Relaxed structures from a DFT study of the perfect screw dislocation in CdTe (F-43m)

They can include metastable forms and reference structures, such as a clean host or a free molecule. Learned potentials proposed many of the starting structures, and made any amorphous part.

A clean dipole's atoms and cell (144 Cd and 144 Te atoms), relaxed in r2SCAN:
288
Lattice="24.4714 -22.6404 2.3182 23.7863 22.6404 -2.3204 0 0 9.274" pbc="T T T"
Cd 33.033 11.838 -0.908
Cd 30.345 8.06 -0.792
Cd 16.934 11.739 -0.84
Te 16.931 14.574 -0.781
Te 27.674 7.102 -0.657
Cd 22.297 7.981 -0.65
Te 22.302 10.819 -0.661
Te 30.352 10.898 -0.726
Cd 24.972 11.785 -0.625
Te 24.963 14.621 -0.478
Cd 19.598 15.518 -0.536
Cd 27.633 15.588 -0.526
Te 19.54 18.343 -0.225
Te 27.575 18.419 -0.242
Cd 22.199 19.32 -0.164
Te 2.277 -0.473 0.225
Cd 30.581 -3.241 0.343
Cd 45.145 0.421 0.324
Cd 4.934 0.507 0.279
Cd 14.46 -3.308 0.486
Te 42.485 -0.562 0.455
Te 10.3 -0.443 0.507
Te 4.897 3.334 0.547
Te 36.065 -4.133 0.594
Cd 7.562 4.289 0.749
Cd 39.755 4.186 0.783
Te 7.564 7.123 0.803
Cd 36.047 -6.969 0.915
Cd 37.051 0.411 0.916
Te 37.072 3.247 1.026
Te 39.732 7.027 0.973
Cd 10.248 8.028 1.078
Cd 12.913 11.822 1.134
Cd 34.377 8.028 1.238
Te 12.943 3.248 1.29
Te 15.603 7.027 1.343
Cd 11.918 -6.969 1.403
Cd 12.921 0.411 1.401
Te 34.369 10.87 1.387
Cd 15.626 4.186 1.533
Te 31.693 7.123 1.514
Cd 18.282 7.961 1.549
Te 18.282 10.799 1.489
Te 9.247 -7.96 1.605
Cd 31.691 4.289 1.569
Cd 28.998 11.824 1.607
Te 11.936 -4.133 1.723
Te 20.988 3.254 1.738
Te 23.651 7.059 1.674
Cd 26.321 8.025 1.664
Te 26.326 10.863 1.688
Cd 20.954 11.748 1.656
Cd 38.59 -3.309 1.831
Te 34.429 -0.442 1.81
Te 29.026 3.333 1.771
Cd 23.657 4.223 1.805
Te 20.946 14.583 1.779
Te 28.992 14.661 1.775
Te 18.356 -0.562 1.862
Cd 23.612 15.551 1.851
Cd 6.452 -3.241 1.975
Cd 21.017 0.422 1.992
Cd 29.063 0.506 2.039
Te 26.406 -0.473 2.093
Te 23.551 18.379 2.136
Cd 26.213 19.355 2.102
Te 23.894 -4.262 2.499
Cd 18.53 -3.347 2.528
Cd 26.556 -3.286 2.533
Te 46.517 -0.51 2.614
Te 6.282 -0.449 2.58
Cd 0.92 0.467 2.564
Te 31.948 -4.192 2.699
Cd 23.999 -18.417 2.832
Cd 23.954 -7.09 2.785
Te 15.876 -4.299 2.812
Cd 34.593 -3.183 2.782
Cd 41.085 0.362 2.821
Cd 8.928 0.531 2.83
Te 21.331 -19.386 2.899
Te 26.668 -11.778 2.948
Te 21.288 -8.058 2.857
Te 29.334 -7.979 2.861
Te 23.994 -15.582 2.962
Cd 26.664 -14.615 2.972
Cd 21.297 -10.893 2.98
Cd 29.34 -10.816 3.029
Cd 32.012 -7.032 3.004
Cd 18.624 -14.679 3.087
Te 18.624 -11.842 3.147
Cd 15.923 -7.12 3.107
Te 38.44 -0.657 3.105
Te 41.087 3.21 3.074
Te 8.918 3.355 3.078
Te 34.712 -11.771 3.248
Te 37.383 -7.978 3.277
Cd 38.394 8.001 3.316
Cd 35.721 4.216 3.379
Te 11.589 7.059 3.422
Cd 13.256 -10.819 3.503
Te 35.718 7.059 3.532
Te 14.253 10.842 3.481
Cd 11.592 4.217 3.574
Cd 14.265 8.001 3.637
Te 13.254 -7.978 3.678
Cd 33.033 11.838 3.729
Cd 40.052 -7.121 3.847
Te 14.311 -0.657 3.849
Cd 30.345 8.06 3.845
Cd 16.934 11.739 3.797
Te 16.958 3.21 3.88
Te 33.047 3.355 3.876
Te 19.626 7.018 3.882
Te 30.352 10.898 3.911
Te 16.931 14.574 3.856
Cd 7.883 -7.032 3.951
Cd 19.628 4.178 4.038
Te 27.674 7.102 3.98
Cd 22.297 7.981 3.987
Te 22.302 10.819 3.976
Cd 24.973 11.785 4.012
Te 40.005 -4.299 4.143
Cd 16.956 0.362 4.133
Cd 33.057 0.531 4.124
Te 25.011 3.297 4.135
Cd 27.677 4.267 4.086
Cd 19.598 15.518 4.101
Cd 27.633 15.588 4.111
Cd 10.464 -3.183 4.172
Te 24.964 14.621 4.159
Te 7.819 -4.192 4.255
Te 22.388 -0.51 4.34
Cd 42.659 -3.347 4.427
Te 30.411 -0.449 4.374
Cd 25.049 0.467 4.391
Te 19.54 18.343 4.412
Te 27.575 18.419 4.395
Cd 22.199 19.32 4.473
Cd 22.541 -3.32 4.799
Te 19.883 -4.298 4.861
Te 27.917 -4.222 4.877
Te 2.277 -0.473 4.862
Cd 4.934 0.507 4.916
Cd 30.581 -3.241 4.979
Cd 45.145 0.421 4.961
Te 25.354 -19.344 5.139
Te 25.306 -8.02 5.114
Cd 14.461 -3.308 5.123
Te 42.485 -0.562 5.092
Te 10.3 -0.443 5.144
Cd 19.97 -18.462 5.236
Cd 28.019 -18.374 5.187
Cd 19.941 -7.122 5.172
Cd 27.975 -7.053 5.161
Te 36.064 -4.133 5.231
Te 4.897 3.334 5.184
Te 28.016 -15.539 5.293
Cd 22.64 -14.66 5.287
Te 22.645 -11.822 5.297
Cd 25.315 -10.855 5.261
Te 33.376 -7.96 5.349
Te 19.969 -15.622 5.392
Cd 30.688 -14.58 5.428
Te 30.695 -11.743 5.362
Te 17.274 -8.067 5.418
Cd 39.755 4.186 5.42
Cd 7.562 4.289 5.386
Te 7.564 7.123 5.44
Cd 17.277 -10.901 5.477
Cd 33.376 -10.802 5.543
Cd 36.047 -6.969 5.552
Cd 37.051 0.411 5.553
Te 39.732 7.027 5.61
Te 37.072 3.247 5.663
Cd 10.248 8.028 5.715
Te 14.595 -11.799 5.793
Cd 12.913 11.822 5.771
Te 12.943 3.247 5.927
Cd 34.377 8.028 5.875
Cd 11.918 -6.969 6.04
Cd 12.922 0.411 6.038
Te 15.603 7.027 5.98
Te 34.369 10.87 6.024
Te 18.282 10.799 6.126
Te 9.247 -7.96 6.242
Cd 15.626 4.186 6.171
Cd 31.691 4.289 6.206
Te 31.693 7.123 6.151
Cd 18.282 7.961 6.186
Cd 28.998 11.824 6.243
Te 23.651 7.059 6.311
Cd 26.321 8.025 6.301
Te 26.326 10.863 6.325
Cd 20.954 11.748 6.293
Te 11.936 -4.133 6.36
Te 34.429 -0.442 6.447
Te 20.989 3.254 6.375
Te 29.026 3.334 6.408
Cd 23.657 4.223 6.442
Te 20.946 14.583 6.416
Te 28.992 14.661 6.412
Cd 38.589 -3.309 6.468
Te 18.356 -0.562 6.499
Cd 23.611 15.551 6.488
Cd 6.452 -3.241 6.612
Cd 21.017 0.421 6.629
Te 26.406 -0.473 6.73
Cd 29.063 0.507 6.675
Cd 26.213 19.355 6.739
Te 23.551 18.379 6.773
Te 23.894 -4.262 7.136
Cd 18.531 -3.347 7.165
Cd 26.556 -3.286 7.17
Te 6.282 -0.449 7.217
Cd 0.92 0.467 7.202
Te 31.948 -4.192 7.336
Te 46.517 -0.51 7.251
Cd 23.954 -7.09 7.422
Te 15.876 -4.299 7.449
Cd 34.593 -3.183 7.419
Te 21.331 -19.386 7.536
Cd 23.999 -18.417 7.468
Te 21.288 -8.058 7.494
Te 29.334 -7.979 7.498
Cd 41.085 0.362 7.458
Cd 8.928 0.531 7.467
Te 23.994 -15.582 7.599
Cd 26.664 -14.615 7.609
Te 26.668 -11.778 7.585
Cd 21.297 -10.893 7.617
Cd 32.012 -7.032 7.641
Cd 18.624 -14.679 7.724
Cd 29.34 -10.816 7.666
Cd 15.923 -7.121 7.744
Te 38.44 -0.657 7.742
Te 41.087 3.21 7.711
Te 8.918 3.355 7.715
Te 18.624 -11.842 7.784
Te 34.712 -11.771 7.885
Te 37.383 -7.978 7.914
Cd 35.721 4.217 8.016
Cd 38.394 8.001 7.953
Cd 13.256 -10.818 8.14
Te 11.589 7.059 8.059
Te 14.253 10.842 8.118
Cd 11.593 4.217 8.211
Te 35.718 7.059 8.168
Te 13.254 -7.978 8.315
Cd 14.265 8.001 8.274
Cd 40.052 -7.121 8.484
Te 14.311 -0.657 8.486
Te 16.958 3.21 8.517
Te 33.047 3.355 8.513
Te 19.626 7.018 8.519
Cd 7.883 -7.032 8.588
Cd 19.628 4.178 8.675
Cd 27.677 4.267 8.723
Te 40.005 -4.299 8.78
Cd 10.464 -3.183 8.809
Cd 16.956 0.362 8.77
Cd 33.057 0.531 8.762
Te 25.011 3.297 8.772
Te 7.819 -4.192 8.892
Te 22.388 -0.51 8.977
Te 30.411 -0.449 9.011
Cd 25.049 0.467 9.028
Cd 42.659 -3.347 9.063
Cd 22.541 -3.32 9.436
Te 19.883 -4.298 9.498
Te 27.918 -4.222 9.514
Te 25.354 -19.344 9.776
Cd 28.019 -18.374 9.824
Te 25.306 -8.02 9.751
Cd 19.941 -7.122 9.809
Cd 27.975 -7.052 9.798
Cd 19.97 -18.462 9.873
Te 28.016 -15.538 9.93
Cd 22.64 -14.66 9.923
Te 22.645 -11.822 9.934
Cd 25.315 -10.855 9.898
Te 19.969 -15.622 10.029
Te 30.695 -11.743 9.999
Te 33.376 -7.96 9.986
Cd 30.688 -14.58 10.065
Cd 17.277 -10.901 10.113
Te 17.274 -8.067 10.055
Cd 33.376 -10.802 10.18
Te 14.595 -11.799 10.43

A clean dipole's atoms and cell (144 Cd and 144 Te atoms), relaxed in r2SCAN:
288
Lattice="24.5735 -22.6758 2.3157 23.782 22.6758 -2.3203 0 0 9.274" pbc="T T T"
Cd 34.727 11.821 -1.116
Te 15.923 10.791 -0.97
Te 32.028 10.944 -0.853
Cd 15.944 7.951 -0.803
Cd 18.601 11.732 -0.772
Te 18.599 14.568 -0.799
Te 23.977 10.849 -0.666
Cd 26.645 11.822 -0.689
Cd 21.266 15.535 -0.655
Cd 29.319 15.626 -0.738
Te 21.314 7.031 -0.615
Te 29.359 7.139 -0.616
Cd 23.978 8.011 -0.562
Te 26.648 14.662 -0.644
Te 21.249 18.37 -0.507
Cd 23.909 19.347 -0.456
Cd 21.336 4.196 -0.386
Cd 29.371 4.312 -0.391
Te 26.725 3.315 -0.307
Te 23.811 22.175 -0.141
Te 24.207 -0.501 0.094
Cd 18.869 0.406 0.117
Cd 26.849 0.5 0.106
Te 16.234 -0.579 0.233
Te 32.162 -0.449 0.236
Te 6.551 3.356 0.332
Cd 24.305 -3.329 0.409
Te 21.645 -4.306 0.46
Te 29.704 -4.207 0.506
Cd 41.457 4.12 0.505
Cd 32.401 -3.308 0.642
Cd 9.176 4.382 0.613
Cd 16.288 -3.375 0.681
Te 38.803 3.112 0.768
Te 9.205 7.196 0.805
Te 35.111 -8.013 0.916
Cd 36.093 8.003 1.029
Cd 13.626 -7.109 1.093
Te 37.796 -4.278 1.108
Te 11.893 10.847 1.096
Cd 37.803 -7.108 1.177
Te 13.618 -4.279 1.161
Cd 11.915 8.004 1.242
Te 36.071 10.847 1.176
Cd 14.582 11.759 1.326
Te 10.933 -8.013 1.355
Te 14.625 3.113 1.502
Te 17.278 6.974 1.541
Te 33.383 7.196 1.469
Cd 30.676 11.878 1.48
Cd 17.25 15.509 1.511
Cd 40.465 -3.375 1.588
Cd 8.223 -3.308 1.63
Te 19.949 10.791 1.558
Te 28.006 10.906 1.625
Cd 22.616 11.766 1.649
Te 30.687 14.715 1.565
Cd 33.354 4.382 1.662
Cd 19.946 7.949 1.687
Cd 28.002 8.07 1.703
Te 22.619 14.606 1.663
Cd 25.286 15.579 1.683
Te 5.526 -4.207 1.766
Cd 17.279 4.121 1.765
Te 25.339 7.089 1.765
Te 25.269 18.417 1.849
Te 30.729 3.355 1.942
Te 40.411 -0.579 2.035
Te 7.983 -0.45 2.038
Te 22.712 3.266 1.96
Cd 25.365 4.257 1.993
Cd 43.046 0.406 2.152
Cd 2.67 0.5 2.168
Te 20.22 -0.543 2.449
Te 28.195 -0.46 2.45
Cd 22.862 0.451 2.393
Cd 14.722 0.321 2.457
Cd 30.82 0.567 2.525
Te 23.107 -19.41 2.63
Cd 25.76 -18.419 2.597
Cd 10.434 0.718 2.556
Te 25.665 -4.259 2.741
Cd 5.193 4.313 2.666
Te 25.735 -15.587 2.825
Cd 20.29 -3.369 2.772
Cd 28.332 -3.29 2.803
Te 42.859 3.202 2.778
Cd 20.342 -14.727 2.903
Cd 28.397 -14.606 2.887
Cd 23.012 -10.909 2.941
Te 23.015 -8.07 2.927
Cd 25.682 -7.097 2.907
Te 20.345 -11.885 3.032
Te 28.402 -11.77 2.965
Te 31.083 -7.96 3.024
Te 17.635 -4.337 2.989
Te 33.794 -4.185 3.002
Te 36.614 -0.456 2.953
Te 10.587 3.489 2.953
Te 17.673 -15.702 3.05
Cd 31.072 -10.798 3.109
Cd 17.645 -7.167 3.079
Cd 33.776 -7.032 3.207
Cd 37.495 4.176 3.165
Cd 14.978 -10.917 3.265
Te 37.435 7.022 3.314
Te 14.967 -8.081 3.386
Cd 36.49 -3.234 3.411
Te 39.144 -8.081 3.521
Cd 12.312 -3.235 3.495
Cd 34.727 11.821 3.521
Te 13.257 7.022 3.595
Cd 9.598 -7.032 3.701
Cd 13.318 4.176 3.744
Te 15.923 10.791 3.667
Cd 15.944 7.951 3.834
Cd 32.019 8.114 3.802
Te 32.028 10.944 3.784
Te 18.599 14.568 3.838
Te 41.812 -4.337 3.917
Te 9.617 -4.185 3.907
Cd 18.601 11.732 3.865
Cd 26.645 11.822 3.948
Cd 29.319 15.626 3.899
Te 12.439 -0.458 3.952
Te 34.766 3.488 3.959
Te 21.314 7.031 4.022
Te 29.359 7.139 4.021
Te 23.977 10.849 3.971
Te 26.648 14.662 3.993
Cd 21.266 15.535 3.982
Cd 44.468 -3.37 4.134
Cd 4.154 -3.29 4.107
Te 18.682 3.202 4.13
Cd 23.978 8.011 4.075
Te 21.249 18.37 4.13
Cd 29.371 4.312 4.246
Cd 23.909 19.347 4.181
Te 26.725 3.315 4.33
Cd 21.336 4.196 4.251
Cd 38.9 0.321 4.446
Cd 6.641 0.568 4.387
Cd 34.614 0.717 4.358
Te 4.016 -0.46 4.461
Te 44.397 -0.544 4.458
Cd 47.039 0.451 4.514
Te 23.811 22.175 4.496
Te 24.207 -0.501 4.731
Cd 26.849 0.5 4.743
Cd 18.869 0.406 4.754
Te 27.12 -19.36 4.897
Te 16.234 -0.579 4.87
Te 32.161 -0.45 4.873
Cd 21.731 -18.48 4.976
Cd 24.305 -3.329 5.046
Te 6.551 3.356 4.969
Te 21.645 -4.306 5.097
Te 29.704 -4.207 5.143
Cd 41.457 4.12 5.142
Te 21.709 -15.644 5.205
Te 29.754 -15.537 5.205
Cd 24.373 -14.664 5.152
Te 27.044 -8.014 5.233
Cd 21.661 -7.14 5.245
Cd 9.176 4.382 5.25
Te 24.372 -11.827 5.256
Cd 27.04 -10.853 5.279
Cd 29.715 -7.049 5.327
Cd 16.288 -3.375 5.318
Cd 32.401 -3.308 5.279
Cd 16.34 -14.725 5.394
Cd 32.414 -14.561 5.424
Te 32.423 -11.731 5.442
Cd 18.997 -10.944 5.363
Te 18.995 -8.107 5.39
Te 38.803 3.112 5.405
Te 9.205 7.196 5.442
Te 16.319 -11.885 5.561
Te 35.111 -8.013 5.553
Cd 35.123 -10.855 5.704
Cd 13.626 -7.109 5.73
Te 37.795 -4.278 5.744
Cd 36.093 8.003 5.666
Te 11.893 10.847 5.733
Cd 37.803 -7.108 5.814
Te 13.618 -4.279 5.798
Te 36.071 10.847 5.813
Cd 11.915 8.004 5.879
Te 10.933 -8.013 5.992
Cd 14.582 11.759 5.963
Te 14.625 3.113 6.139
Te 33.383 7.196 6.106
Cd 30.676 11.878 6.117
Cd 17.249 15.509 6.148
Cd 40.465 -3.375 6.225
Te 17.278 6.974 6.178
Te 19.949 10.791 6.195
Te 30.687 14.715 6.201
Cd 8.223 -3.308 6.267
Cd 33.354 4.382 6.299
Cd 19.946 7.949 6.324
Cd 28.002 8.07 6.34
Te 28.006 10.906 6.262
Cd 22.616 11.766 6.286
Te 22.619 14.606 6.3
Cd 25.286 15.579 6.32
Te 5.526 -4.207 6.403
Cd 17.279 4.121 6.402
Te 25.339 7.089 6.402
Te 25.269 18.417 6.486
Te 22.712 3.266 6.597
Te 30.729 3.355 6.579
Cd 25.365 4.257 6.63
Te 40.411 -0.579 6.672
Te 7.983 -0.45 6.675
Cd 43.047 0.406 6.789
Cd 2.67 0.5 6.805
Cd 22.861 0.451 7.03
Te 20.22 -0.543 7.086
Te 28.195 -0.46 7.087
Cd 14.722 0.321 7.094
Cd 25.76 -18.419 7.234
Cd 30.82 0.567 7.162
Cd 10.434 0.718 7.193
Te 23.107 -19.41 7.267
Cd 5.193 4.313 7.302
Te 25.665 -4.259 7.378
Cd 20.29 -3.369 7.409
Cd 28.332 -3.29 7.44
Te 42.859 3.202 7.415
Te 25.735 -15.587 7.462
Cd 20.342 -14.727 7.54
Cd 28.397 -14.606 7.524
Cd 25.682 -7.097 7.544
Te 28.402 -11.77 7.602
Cd 23.012 -10.909 7.578
Te 23.015 -8.07 7.564
Te 17.635 -4.337 7.626
Te 33.794 -4.185 7.639
Te 36.615 -0.457 7.59
Te 10.587 3.488 7.59
Te 17.673 -15.702 7.687
Te 20.345 -11.885 7.669
Cd 31.072 -10.798 7.746
Te 31.083 -7.96 7.662
Cd 17.645 -7.167 7.716
Cd 33.776 -7.032 7.844
Cd 37.495 4.176 7.802
Cd 14.978 -10.917 7.902
Te 14.967 -8.081 8.023
Cd 36.49 -3.234 8.048
Te 37.435 7.021 7.951
Cd 12.313 -3.235 8.132
Te 39.144 -8.08 8.158
Te 13.257 7.022 8.232
Cd 9.598 -7.032 8.338
Cd 13.318 4.176 8.38
Cd 32.019 8.114 8.439
Te 9.617 -4.185 8.544
Te 41.812 -4.337 8.554
Te 12.439 -0.458 8.589
Te 34.766 3.488 8.596
Cd 4.154 -3.29 8.744
Cd 44.468 -3.37 8.771
Te 18.682 3.202 8.767
Cd 6.641 0.568 9.024
Cd 34.615 0.717 8.996
Te 4.017 -0.46 9.098
Te 44.397 -0.544 9.095
Cd 38.9 0.321 9.083
Cd 47.039 0.451 9.151
Te 27.12 -19.36 9.534
Cd 21.731 -18.48 9.613
Te 21.709 -15.644 9.842
Te 29.754 -15.537 9.842
Cd 24.373 -14.664 9.789
Te 24.372 -11.827 9.893
Cd 27.04 -10.853 9.916
Te 27.044 -8.014 9.87
Cd 21.661 -7.14 9.882
Cd 16.34 -14.725 10.031
Cd 18.997 -10.944 10
Te 18.995 -8.107 10.027
Cd 29.715 -7.049 9.964
Cd 32.414 -14.561 10.061
Te 32.423 -11.731 10.079
Te 16.319 -11.885 10.198
Cd 35.123 -10.855 10.341

A clean dipole's atoms and cell (144 Cd and 144 Te atoms), relaxed in r2SCAN:
288
Lattice="24.4713 -22.641 2.3172 23.7858 22.641 -2.3194 0 0 9.274" pbc="T T T"
Cd 34.669 11.795 -1.105
Te 15.894 10.797 -0.997
Te 18.573 14.569 -0.854
Cd 15.916 7.956 -0.806
Cd 31.981 8.057 -0.773
Te 31.984 10.892 -0.829
Cd 18.573 11.732 -0.793
Te 23.943 10.829 -0.669
Cd 26.613 11.795 -0.679
Te 26.617 14.633 -0.657
Cd 21.246 15.518 -0.689
Cd 29.289 15.594 -0.738
Te 21.279 7.025 -0.603
Te 29.316 7.103 -0.572
Te 21.237 18.353 -0.566
Cd 23.947 7.994 -0.537
Cd 23.903 19.322 -0.494
Cd 21.307 4.192 -0.349
Cd 29.353 4.276 -0.302
Te 26.696 3.297 -0.247
Te 23.843 22.149 -0.209
Te 24.183 -0.492 0.161
Cd 18.821 0.423 0.189
Cd 26.845 0.485 0.194
Te 6.573 3.32 0.239
Cd 24.244 -3.32 0.448
Te 32.237 -0.423 0.361
Cd 34.881 0.588 0.437
Te 21.578 -4.288 0.519
Te 29.625 -4.209 0.523
Te 16.167 -0.531 0.473
Cd 41.377 4.131 0.476
Cd 9.219 4.299 0.487
Cd 32.303 -3.263 0.665
Te 9.208 7.123 0.739
Cd 16.214 -3.352 0.77
Te 38.732 3.111 0.761
Te 35.003 -8.002 0.909
Te 37.674 -4.209 0.936
Cd 36.012 7.984 1.036
Cd 37.675 -7.05 1.111
Te 11.88 10.828 1.084
Cd 13.548 -7.052 1.161
Cd 11.882 7.986 1.235
Te 36.009 10.826 1.189
Te 13.546 -4.211 1.337
Cd 14.556 11.77 1.297
Te 10.875 -8.004 1.364
Cd 40.344 -3.352 1.501
Te 14.602 3.111 1.509
Te 17.249 6.98 1.54
Te 33.338 7.123 1.534
Te 19.917 10.788 1.539
Cd 30.637 11.829 1.501
Cd 17.226 15.509 1.454
Cd 8.175 -3.263 1.607
Te 27.965 10.872 1.637
Cd 22.589 11.751 1.643
Te 22.594 14.589 1.632
Te 30.644 14.667 1.567
Te 5.497 -4.21 1.749
Cd 19.918 7.949 1.696
Cd 27.968 8.037 1.743
Cd 25.264 15.555 1.667
Te 40.296 -0.53 1.798
Cd 10.755 0.586 1.834
Cd 17.247 4.131 1.793
Cd 33.347 4.3 1.785
Te 25.302 7.067 1.792
Te 25.255 18.391 1.813
Te 8.111 -0.423 1.912
Te 22.678 3.26 1.999
Te 30.701 3.32 2.034
Cd 42.951 0.423 2.08
Cd 2.719 0.485 2.077
Cd 25.339 4.237 2.05
Cd 25.684 -18.404 2.539
Te 20.173 -0.528 2.523
Te 28.207 -0.452 2.538
Cd 22.831 0.45 2.46
Te 23.023 -19.382 2.589
Cd 30.87 0.529 2.641
Cd 5.226 4.277 2.575
Te 42.777 3.207 2.747
Te 25.645 -15.574 2.797
Cd 28.31 -14.604 2.846
Te 25.596 -4.25 2.777
Cd 20.231 -3.353 2.834
Cd 28.266 -3.282 2.823
Cd 14.753 0.46 2.784
Te 10.593 3.327 2.802
Cd 20.262 -14.693 2.893
Cd 22.93 -10.89 2.947
Cd 25.606 -7.085 2.923
Te 36.355 -0.364 2.889
Te 28.307 -11.769 2.954
Te 22.936 -8.052 2.959
Te 30.986 -7.973 3.024
Te 33.667 -4.19 3.011
Te 17.592 -15.662 3.05
Te 20.26 -11.854 3.051
Cd 30.979 -10.811 3.089
Cd 17.568 -7.132 3.138
Te 17.565 -4.298 3.08
Cd 33.666 -7.033 3.204
Cd 36.338 -3.2 3.211
Cd 37.343 4.179 3.208
Cd 14.899 -10.873 3.294
Te 37.364 7.015 3.32
Te 14.887 -8.032 3.452
Te 39.015 -8.03 3.457
Cd 34.668 11.795 3.532
Te 13.234 7.016 3.588
Te 15.895 10.797 3.639
Cd 9.539 -7.034 3.705
Cd 12.211 -3.201 3.699
Cd 13.215 4.179 3.699
Te 41.694 -4.297 3.828
Cd 15.916 7.955 3.83
Te 31.984 10.892 3.808
Cd 18.573 11.731 3.844
Te 18.573 14.569 3.783
Te 9.54 -4.192 3.898
Cd 31.981 8.057 3.863
Cd 21.246 15.518 3.948
Cd 29.289 15.594 3.899
Te 12.228 -0.365 4.021
Te 21.279 7.025 4.034
Te 23.942 10.829 3.968
Cd 26.613 11.795 3.958
Te 26.617 14.633 3.98
Cd 44.361 -3.352 4.073
Cd 4.139 -3.282 4.086
Cd 38.879 0.458 4.123
Te 34.721 3.329 4.107
Te 29.316 7.103 4.065
Cd 23.947 7.994 4.099
Te 21.238 18.353 4.071
Cd 23.904 19.321 4.143
Te 18.647 3.208 4.159
Cd 6.744 0.529 4.268
Cd 21.307 4.192 4.288
Cd 29.353 4.276 4.335
Te 4.081 -0.452 4.371
Te 44.303 -0.528 4.384
Cd 46.961 0.45 4.445
Te 26.696 3.297 4.39
Te 23.843 22.149 4.428
Te 27.04 -19.344 4.837
Te 24.183 -0.492 4.798
Cd 18.821 0.423 4.826
Cd 26.845 0.484 4.831
Cd 21.651 -18.45 4.936
Te 6.574 3.32 4.876
Te 32.237 -0.423 4.998
Cd 24.29 -14.647 5.127
Cd 24.244 -3.32 5.085
Te 16.167 -0.53 5.111
Cd 34.881 0.588 5.075
Cd 41.376 4.13 5.113
Cd 9.22 4.3 5.124
Te 21.622 -15.617 5.193
Te 29.659 -15.538 5.162
Te 26.959 -8.008 5.248
Te 21.579 -4.288 5.156
Te 29.625 -4.209 5.16
Te 24.285 -11.812 5.259
Cd 26.954 -10.845 5.27
Cd 21.588 -7.123 5.28
Cd 29.631 -7.046 5.328
Cd 32.303 -3.263 5.303
Cd 16.26 -14.687 5.397
Cd 32.324 -14.583 5.364
Te 32.326 -11.748 5.42
Cd 18.916 -10.91 5.384
Te 18.915 -8.073 5.445
Cd 16.213 -3.352 5.407
Te 38.731 3.11 5.397
Te 9.208 7.123 5.376
Te 35.003 -8.002 5.546
Te 16.238 -11.846 5.589
Te 37.673 -4.209 5.573
Cd 35.01 -10.844 5.694
Cd 37.676 -7.05 5.747
Cd 36.012 7.984 5.673
Te 11.88 10.829 5.721
Cd 13.547 -7.051 5.798
Te 36.009 10.826 5.826
Cd 11.882 7.986 5.872
Cd 14.556 11.77 5.933
Te 10.874 -8.004 6.001
Te 13.545 -4.21 5.975
Cd 40.342 -3.352 6.138
Te 14.602 3.112 6.147
Cd 30.637 11.829 6.138
Cd 17.225 15.509 6.09
Cd 8.176 -3.263 6.243
Te 17.249 6.981 6.177
Te 33.338 7.124 6.171
Te 19.917 10.788 6.176
Te 30.643 14.667 6.203
Cd 19.919 7.949 6.333
Te 27.965 10.872 6.274
Cd 22.588 11.751 6.28
Te 22.594 14.589 6.269
Cd 25.264 15.556 6.304
Te 5.498 -4.21 6.387
Te 40.296 -0.531 6.435
Cd 17.247 4.132 6.43
Cd 33.347 4.3 6.422
Te 25.302 7.067 6.429
Cd 27.968 8.036 6.381
Te 8.11 -0.423 6.549
Cd 10.755 0.586 6.47
Te 25.255 18.391 6.45
Te 22.678 3.26 6.636
Cd 42.951 0.422 6.717
Cd 2.719 0.485 6.715
Te 30.701 3.32 6.671
Cd 25.339 4.237 6.687
Cd 22.831 0.45 7.098
Te 23.023 -19.382 7.226
Cd 25.684 -18.403 7.177
Te 20.173 -0.528 7.16
Te 28.207 -0.452 7.175
Cd 5.226 4.277 7.211
Cd 30.87 0.529 7.278
Te 25.645 -15.574 7.434
Te 25.597 -4.249 7.415
Cd 14.751 0.46 7.422
Te 42.776 3.207 7.384
Te 10.592 3.327 7.439
Cd 20.261 -14.693 7.53
Cd 28.31 -14.603 7.483
Cd 20.231 -3.353 7.471
Cd 28.266 -3.282 7.46
Te 36.355 -0.363 7.525
Te 28.307 -11.769 7.591
Cd 22.931 -10.89 7.584
Te 22.936 -8.052 7.596
Cd 25.606 -7.085 7.56
Te 33.667 -4.191 7.648
Te 17.592 -15.663 7.687
Te 20.26 -11.854 7.688
Cd 30.979 -10.811 7.726
Te 30.986 -7.973 7.661
Te 17.565 -4.298 7.717
Cd 17.568 -7.132 7.775
Cd 33.666 -7.033 7.841
Cd 36.338 -3.198 7.849
Cd 37.343 4.179 7.845
Cd 14.899 -10.873 7.931
Te 37.364 7.015 7.957
Te 14.887 -8.032 8.088
Te 39.015 -8.03 8.095
Te 13.234 7.018 8.225
Cd 9.539 -7.034 8.343
Cd 12.209 -3.201 8.337
Cd 13.213 4.182 8.335
Te 41.694 -4.297 8.465
Te 9.538 -4.192 8.536
Cd 44.361 -3.353 8.71
Cd 4.139 -3.282 8.723
Te 12.227 -0.365 8.658
Te 34.721 3.328 8.744
Cd 38.879 0.459 8.761
Te 18.647 3.208 8.796
Cd 6.745 0.529 8.906
Te 4.081 -0.452 9.008
Te 44.304 -0.528 9.021
Cd 46.962 0.45 9.082
Te 27.04 -19.344 9.474
Cd 21.651 -18.45 9.574
Te 21.622 -15.617 9.83
Te 29.659 -15.538 9.799
Cd 24.29 -14.647 9.764
Te 24.284 -11.812 9.896
Cd 26.955 -10.845 9.907
Te 26.959 -8.008 9.885
Cd 21.587 -7.123 9.916
Cd 16.26 -14.687 10.033
Cd 32.324 -14.583 10.001
Cd 18.915 -10.91 10.021
Cd 29.631 -7.046 9.965
Te 32.326 -11.749 10.057
Te 18.915 -8.073 10.082
Te 16.238 -11.846 10.226
Cd 35.01 -10.844 10.331
